Relaxed structures: amorphous Zr58Mg42 oxide

A learned potential made each cell by melting and quenching, and DFT then relaxed it at 0 K.

A cell of the glass, with its volume free (Mg16O60Zr22), relaxed in r2SCAN+rVV10:
98
Lattice="10.7145 0 0 0 10.7145 0 0 0 10.7145" pbc="T T T"
Zr 6.608 8.536 0.013
Mg 7.38 0.782 0.412
Zr 3.592 6.432 0.379
O 10.699 9.043 0.428
O 2.349 4.744 0.575
Zr 0.276 0.365 0.735
O 10.505 5.876 0.658
O 2.189 1.104 0.795
O 9.23 1.209 0.856
Mg 4.202 10.675 0.966
O 7.951 7.439 1.096
O 6.156 10.085 1.281
O 0.374 2.98 1.39
O 8.272 4.66 1.396
Zr 0.779 7.396 1.413
Zr 2.64 2.996 1.516
O 5.035 4.169 1.719
O 5.131 7.083 1.762
O 7.173 2.155 1.997
Zr 9.112 2.926 2.083
O 4.184 1.569 2.225
Zr 6.607 5.64 2.184
O 2.528 6.781 2.215
O 3.318 9.548 2.341
O 0.69 0.071 2.714
Mg 8.678 7.952 2.843
Mg 2.595 0.53 3.101
Zr 5.621 2.532 3.233
O 10.554 7.687 3.161
Mg 6.633 10.176 3.218
Zr 3.854 7.917 3.31
O 8.515 9.766 3.328
O 2.185 2.749 3.562
O 7.519 6.701 3.743
O 9.52 2.006 3.865
O 6.64 4.313 3.909
O 9.677 4.695 3.86
O 5.52 8.855 4.099
Zr 10.014 0.003 4.19
O 6.461 1.008 4.345
Mg 0.43 3.5 4.353
Mg 0.039 6.322 4.473
O 4.515 6.371 4.794
O 3.407 0.632 4.88
O 1.546 5.269 4.923
O 2.612 8.143 5.048
O 4.837 2.819 5.139
Zr 8.173 5.245 5.125
Mg 7.931 1.861 5.347
Mg 5.266 4.671 5.602
O 0.8 10.506 5.63
Zr 2.797 2.573 5.671
O 9.072 0.431 5.95
Zr 5.751 7.981 5.883
Mg 5.262 0.812 5.957
O 0.831 2.682 6.084
Zr 2.738 6.24 6.149
Zr 2.622 9.895 6.097
O 9.608 6.338 6.179
O 8.232 3.566 6.278
O 6.639 6.026 6.483
O 3.546 4.346 6.688
O 7.417 8.788 6.664
O 4.724 9.665 6.702
Mg 0.005 1.128 7.028
O 6.834 1.337 7.149
O 2.954 1.216 7.282
O 4.448 7.162 7.378
Mg 8.809 7.646 7.515
Zr 8.086 10.489 7.724
Mg 10.511 5.43 7.754
O 1.658 5.872 7.803
O 2.185 8.926 7.845
O 9.822 9.334 7.912
Zr 7.946 2.917 8.247
O 9.257 1.413 8.359
O 6.218 4.13 8.386
Mg 2.732 4.398 8.54
Zr 5.822 6.121 8.532
Mg 4.043 8.919 8.555
O 10.074 6.97 8.99
O 7.504 7.221 9.048
O 9.313 4.385 9.116
Zr 0.608 8.691 9.088
O 1.521 3.029 9.205
Zr 2.649 1.242 9.313
O 0.915 0.098 9.431
O 4.21 5.193 9.546
O 7.435 10.01 9.658
O 3.968 10.474 9.758
O 4.955 7.744 9.883
O 6.989 2.287 9.973
O 3.928 2.561 10.363
Zr 5.585 3.626 10.393
Zr 8.71 5.981 10.363
O 2.104 7.58 10.412
Mg 0.526 4.158 10.507
O 6.54 5.525 10.623

A cell of the glass, with its volume free (Mg16O60Zr22), relaxed in r2SCAN+rVV10:
98
Lattice="10.5491 0 0 0 10.5491 0 0 0 10.5491" pbc="T T T"
O 3.184 8.608 0.093
O 3.29 3.537 0.226
O 8.292 6.597 0.202
Zr 9.629 2.057 0.41
Mg 1.292 4.482 0.361
O 4.931 0.044 0.536
O 5.499 6.835 0.521
O 9.756 0.096 0.712
O 7.705 2.669 0.783
O 7.063 8.949 0.772
O 9.77 4.538 0.927
Mg 1.187 9.957 0.878
Mg 5.073 4.852 0.994
O 1.643 6.33 0.976
Mg 10.084 6.847 1.066
Zr 4.956 8.675 1.403
O 5.311 2.385 1.878
O 6.97 4.85 1.857
O 2.096 0.951 2.028
Mg 7.347 6.907 2.032
Mg 8.374 9.884 2.006
Zr 3.19 2.724 2.089
O 1.651 3.999 2.23
O 9.545 2.269 2.489
O 3.639 7.433 2.518
O 9.073 7.832 2.536
Zr 7.469 2.941 2.791
Mg 10.334 4.072 2.756
O 4.059 4.636 2.815
Zr 2.412 5.911 2.83
O 1.16 9.143 2.92
O 7.168 0.759 3.029
O 6.128 8.019 3.128
O 4.223 9.854 3.134
Mg 5.27 0.994 3.407
O 0.425 6.009 3.514
O 9.359 10.249 3.751
Zr 2.398 10.456 3.828
O 8.727 4.235 4.036
O 3.514 1.967 4.123
Zr 10.198 8.416 4.118
Mg 10.145 1.54 4.339
Zr 4.497 8.041 4.325
O 6.226 3.127 4.471
O 0.686 3.374 4.521
Mg 4.809 4.643 4.712
O 3.429 6.232 4.883
Zr 7.666 10.387 5.01
O 5.609 0.326 5.245
O 2.77 8.791 5.226
O 1.448 1.01 5.332
Zr 10.411 5.142 5.331
O 8.344 8.352 5.446
O 8.483 1.654 5.486
Zr 2.275 2.907 5.73
Zr 7.706 3.938 5.8
O 0.38 7.113 5.769
O 6.199 5.384 5.923
Mg 5.33 2.094 6.029
O 5.555 8.067 6.046
O 0.037 9.673 5.96
O 4.103 3.59 6.347
O 8.71 5.785 6.265
Zr 2.327 7.054 6.504
O 1.48 4.838 6.565
O 9.59 3.52 6.721
Zr 7.188 7.054 6.67
Mg 5.358 9.8 6.928
Mg 9.89 8.236 7.047
O 7.305 10.458 7.045
O 6.71 2.888 7.277
O 3.423 10.341 7.323
Zr 1.306 10.528 7.29
O 1.699 2.315 7.608
Zr 8.295 1.472 7.765
O 1.254 8.413 7.91
Mg 5.503 4.433 7.981
O 3.193 6.674 8.201
O 10.024 0.496 8.285
Zr 0.298 3.783 8.28
O 8.404 8.201 8.339
O 6.759 5.998 8.486
O 5.458 8.929 8.745
O 4.501 1.579 9.026
O 8.977 3.288 9.181
O 0.798 5.476 9.18
Zr 3.856 10.13 9.336
Mg 2.614 2.177 9.437
O 1.942 0.234 9.556
O 7.567 0.928 9.568
Mg 9.425 9.59 9.598
Zr 1.858 7.318 9.68
Zr 6.841 7.744 9.678
O 5.941 3.908 9.924
O 0.799 2.764 10.061
Zr 7.883 4.661 10.427
O 0.239 8.347 10.428
Zr 5.922 1.797 10.453

A cell of the glass, with its volume free (Mg16O60Zr22), relaxed in r2SCAN+rVV10:
98
Lattice="10.5792 0 0 0 10.5792 0 0 0 10.5792" pbc="T T T"
Mg 7.046 6.281 0.003
O 4.725 10.061 0.033
O 0.036 5.585 0.13
O 0.154 8.25 0.435
Mg 6.394 3.393 0.501
Zr 4.152 6.251 0.483
O 7.365 10.532 0.617
Zr 3.765 1.379 0.796
O 7.968 7.845 0.825
Mg 1.117 3.961 0.931
O 8.275 5.157 1.083
Zr 6.233 8.886 1.348
Mg 1.432 9.465 1.341
Zr 9.634 6.952 1.447
Zr 9.109 1.013 1.542
O 2.441 2.763 1.786
O 5.121 5.148 1.998
O 5.029 2.375 2.115
O 7.646 2.615 2.067
O 10.276 2.783 2.055
O 4.396 7.761 2.129
O 0.16 0.099 2.322
O 2.826 0.112 2.321
Zr 8.915 4.139 2.74
O 0.004 5.47 2.74
O 5.37 10.256 2.727
Mg 1.363 1.57 2.87
Mg 3.737 3.704 2.958
O 8.149 0.204 3.195
Zr 6.437 1.311 3.233
O 6.674 8.047 3.229
O 9.742 7.963 3.265
O 1.794 8.435 3.321
Zr 5.443 6.348 3.533
Zr 3.718 9.232 3.487
O 3.062 5.544 3.575
O 7.728 5.933 3.847
Mg 0.146 9.588 3.884
Zr 1.371 6.361 4.052
Zr 8.235 8.075 4.548
O 8.864 3.65 4.724
O 0.989 1.379 4.845
O 3.393 2.715 4.763
O 5.715 4.803 4.822
O 4.391 7.595 4.855
O 6.13 1.88 5.085
O 4.03 10.195 5.332
O 0.797 4.817 5.37
O 9.737 9.344 5.55
Zr 7.738 5.054 5.743
O 6.992 9.394 5.845
Zr 0.03 2.992 5.873
O 1.397 7.299 5.905
Zr 4.848 3.363 5.983
O 8.879 6.755 6.048
Zr 2.691 1.072 6.092
Mg 5.638 0.514 6.411
Zr 5.23 8.287 6.551
O 9.246 1.756 6.667
Mg 0.03 6.052 6.882
Mg 2.779 6.241 6.887
O 6.437 6.741 6.86
Zr 8.637 10.444 6.942
Mg 0.691 8.859 6.983
O 4.243 1.793 7.125
O 6.639 3.921 7.07
O 1.487 2.422 7.31
O 9.433 4.309 7.328
O 3.955 4.679 7.4
O 2.269 10.196 7.588
O 7.031 1.04 7.693
O 3.742 7.663 7.74
Mg 7.943 2.717 7.783
Mg 8.284 7.437 7.894
O 5.15 9.821 8.001
O 10.374 10.335 8.005
Mg 5.891 5.325 8.213
O 1.448 5.494 8.157
O 10.314 7.629 8.284
O 7.967 9.296 8.566
Zr 2.515 3.865 8.765
O 7.946 5.877 8.946
Zr 0.956 1.089 9.134
Zr 3.449 9.215 9.153
Zr 6.348 0.302 9.447
Zr 9.369 4.483 9.487
Mg 1.052 6.867 9.634
Mg 9.672 9.237 9.618
O 2.839 2.062 9.673
O 8.082 3.033 9.748
O 0.523 3.16 9.65
O 5.533 5.015 10.078
O 5.47 1.914 10.154
O 2.765 7.653 10.27
O 2.057 10.341 10.264
O 9.976 0.563 10.354
O 5.583 7.6 10.404
O 2.729 4.854 10.523

A cell of the glass, with its volume free (Mg16O62Zr23), relaxed in r2SCAN+rVV10:
101
Lattice="10.7046 0 0 0 10.7046 0 0 0 10.7046" pbc="T T T"
O 10.699 0.119 0.033
O 7.587 10.531 0.042
O 9.242 5.455 0.134
O 8.964 2.291 0.179
O 3.963 6.532 0.312
O 9.698 8.13 0.422
Zr 2.056 0.038 0.565
Zr 5.416 10.28 0.623
Mg 7.877 7.208 0.723
Zr 2.88 3.052 1.019
O 6.554 5.84 1.021
O 6.324 8.515 1.146
Mg 7.78 3.98 1.26
O 3.863 1.156 1.357
Zr 0.132 4.94 1.379
Zr 9.964 1.397 1.678
O 4.429 4.218 1.747
O 1.429 9.117 1.713
O 1.305 1.627 1.782
Zr 4.866 7.276 1.934
O 9.602 3.648 2.237
O 6.266 0.448 2.258
Zr 10.352 8.27 2.364
O 4.23 9.373 2.491
Mg 7.482 9.581 2.496
O 9.332 10.333 2.533
O 1.797 4.037 2.553
O 0.471 6.434 2.683
O 8.388 7.707 2.759
O 7.001 3.583 3.107
O 3.192 7.097 3.12
Zr 4.571 0.635 3.348
O 5.775 6.319 3.525
Zr 2.403 8.989 3.65
O 2.521 0.301 3.711
Zr 5.231 4.211 3.738
O 10.349 1.775 3.811
Zr 1.586 2.335 3.943
O 3.898 2.569 3.888
Mg 2.053 5.54 3.86
Mg 8.723 3.517 4.054
O 6.471 8.973 4.128
O 0.368 8.935 4.188
Mg 10.036 10.642 4.445
Zr 7.493 7.102 4.568
O 8.778 5.553 4.677
Mg 4.439 7.066 4.866
O 3.68 5.266 4.997
O 0.903 4.194 5.144
O 5.317 0.688 5.215
O 8.374 0.594 5.375
O 3.192 8.447 5.425
Zr 6.829 10.121 5.707
O 2.017 1.79 5.757
O 5.88 3.904 5.767
Mg 4.06 2.062 5.953
O 8.913 3.319 6.022
O 8.236 8.349 6.017
O 5.98 6.759 6.107
Zr 10.162 5.266 6.163
O 0.418 6.983 6.289
O 10.678 10.546 6.356
Mg 10.125 8.667 6.487
Mg 2.178 7.611 6.817
Mg 1.517 3.286 6.888
Mg 4.365 5.107 6.885
Zr 9.459 1.454 6.969
Mg 1.703 0.328 7.215
Zr 7.242 4.03 7.26
O 3.418 3.438 7.374
O 6.145 9.451 7.418
O 3.644 0.751 7.504
O 8.601 5.763 7.612
O 0.466 1.935 7.941
Zr 6.568 7.486 7.944
O 3.009 6.259 8.022
O 6.103 2.498 8.052
O 0.329 4.669 8.074
O 2.374 9.075 8.163
Mg 4.399 9.814 8.25
O 8.519 0.305 8.349
O 8.577 2.895 8.44
O 5.944 5.334 8.448
O 10.189 8.477 8.457
Zr 4.127 2.139 8.819
O 4.915 7.936 8.94
Mg 1.996 4.929 9.171
Zr 9.887 6.594 9.187
Mg 10.351 3.095 9.377
O 7.948 7.685 9.441
O 5.404 0.621 9.603
Zr 7.344 1.661 9.618
Zr 2.931 7.675 9.573
Zr 9.225 9.659 9.812
O 2.527 1.554 9.987
O 3.612 3.915 9.964
O 1.136 6.564 10.022
Zr 5.349 4.953 10.445
O 6.442 3.253 10.635
O 3.549 9.504 10.562
O 1.077 3.813 10.676
